Relaxed structures: Pmmn TaNi3(100) on P63/mmc BN(0001)

1 cell of TaNi3(100) on 4 of BN(0001), with [001] along [1-100]; the film is strained by −0.8% and −3.5% in the plane and +1.7% along its normal. The learned potential PET-MAD placed the film on the substrate, for up to three pairs of terminations. DFT then relaxed up to 6 Å on each side of the interface, with the rest of the substrate held and the rest of the film rigid, and the same atoms of each slab alone.

The interface (24 B, 24 N, 18 Ni and 6 Ta atoms), relaxed in r2SCAN+rVV10:
72
Lattice="0 4.3341 0 -5.0046 0 0 0 0 43.2" pbc="T T F"
N -3.737 0.723 6.96
N -1.235 0.723 6.96
B -4.988 1.445 6.96
B -2.486 1.445 6.96
N -4.988 2.89 6.96
N -2.486 2.89 6.96
B -3.737 3.612 6.96
B -1.234 3.612 6.96
B -3.763 0.713 10.283
B -1.261 0.713 10.283
N -2.512 1.436 10.283
N -0.01 1.436 10.283
B -2.512 2.88 10.283
B -0.01 2.88 10.283
N -3.763 3.603 10.283
N -1.261 3.603 10.283
N -3.753 0.722 13.652
N -1.251 0.722 13.652
B -2.502 1.445 13.652
B 0 1.445 13.652
N -2.502 2.889 13.652
N 0 2.889 13.652
B -3.753 3.612 13.652
B -1.251 3.612 13.652
B -3.753 0.722 16.887
B -1.251 0.722 16.887
N -2.502 1.445 16.887
N 0 1.445 16.887
B -2.502 2.889 16.887
B 0 2.889 16.887
N -3.753 3.612 16.887
N -1.251 3.612 16.887
N -3.746 0.713 20.211
N -1.244 0.712 20.213
B -4.997 1.435 20.213
B -2.495 1.435 20.213
N -4.998 2.88 20.212
N -2.495 2.88 20.212
B -3.746 3.602 20.213
B -1.244 3.602 20.21
N -5.003 1.428 23.378
N -2.503 1.428 23.378
N -3.752 3.601 23.358
B -3.753 0.702 23.478
B -1.25 0.72 23.508
B -4.989 2.868 23.526
B -2.516 2.867 23.526
N -1.25 3.596 23.489
Ni -4.976 1.439 25.531
Ni -2.529 1.439 25.531
Ni -3.752 3.616 25.532
Ta -1.25 3.595 25.812
Ta -3.752 2.236 27.721
Ni -4.993 0.042 27.764
Ni -2.512 0.042 27.764
Ni -1.25 2.107 27.754
Ni -4.991 1.421 29.883
Ni -2.514 1.421 29.883
Ta -1.25 3.56 29.895
Ni -3.753 3.666 29.89
Ni -2.495 0.004 32.031
Ni -0.006 0.005 32.03
Ni -1.251 2.094 32.026
Ta -3.752 2.198 32.023
Ni -4.989 1.407 34.153
Ni -2.518 1.407 34.151
Ta -1.251 3.54 34.155
Ni -3.753 3.631 34.165
Ta -3.752 2.194 36.209
Ni -1.251 2.134 36.254
Ni -2.457 4.326 36.252
Ni -0.044 4.326 36.254

The strained slab of Pmmn TaNi3(100) alone (18 Ni and 6 Ta atoms), relaxed in r2SCAN+rVV10:
24
Lattice="0 4.3341 0 -5.0046 0 0 0 0 24" pbc="T T F"
Ni -4.943 1.455 6.695
Ni -2.563 1.455 6.695
Ni -3.753 3.637 6.664
Ta -1.251 3.586 6.73
Ni -2.487 0.018 8.794
Ni -0.014 0.018 8.794
Ni -1.251 2.128 8.779
Ta -3.753 2.227 8.787
Ni -4.996 1.423 10.916
Ni -2.51 1.423 10.916
Ta -1.25 3.565 10.926
Ni -3.753 3.672 10.925
Ni -2.495 0.031 13.067
Ni -0.006 0.032 13.067
Ni -1.251 2.121 13.062
Ta -3.752 2.225 13.059
Ni -4.989 1.435 15.189
Ni -2.518 1.434 15.188
Ta -1.251 3.567 15.192
Ni -3.753 3.658 15.201
Ta -3.752 2.221 17.245
Ni -2.457 0.019 17.289
Ni -0.044 0.019 17.29
Ni -1.251 2.161 17.29
